Relaxed structures: Fm-3m Pt(111) on P6422 TaSi2(0001)

3 cells of Pt(111) on 1 of TaSi2(0001), with [11-2] along [11-20]; the film is strained by −1.1% and −1.1% in the plane and +1.7% along its normal. The learned potential PET-MAD placed the film on the substrate, for up to three pairs of terminations. DFT then relaxed up to 6 Å on each side of the interface, with the rest of the substrate held and the rest of the film rigid, and the same atoms of each slab alone.

The strained slab of Fm-3m Pt(111) alone (Pt18), relaxed in r2SCAN+rVV10:
18
Lattice="4.7672 0 0 -2.3836 4.1285 0 0 0 25.6" pbc="T T F"
Pt 2.336 1.275 7.074
Pt -0.048 2.65 7.074
Pt 2.335 4.027 7.074
Pt 3.967 1.262 9.386
Pt 1.583 2.638 9.386
Pt -0.8 4.014 9.386
Pt 0.845 1.279 11.667
Pt 3.229 2.655 11.667
Pt 0.845 4.032 11.667
Pt 2.469 1.289 13.944
Pt 0.085 2.666 13.944
Pt -2.298 4.042 13.944
Pt -0.709 1.288 16.231
Pt 1.674 2.664 16.231
Pt -0.709 4.04 16.231
Pt 0.878 1.29 18.558
Pt -1.506 2.666 18.558
Pt 0.878 4.042 18.558
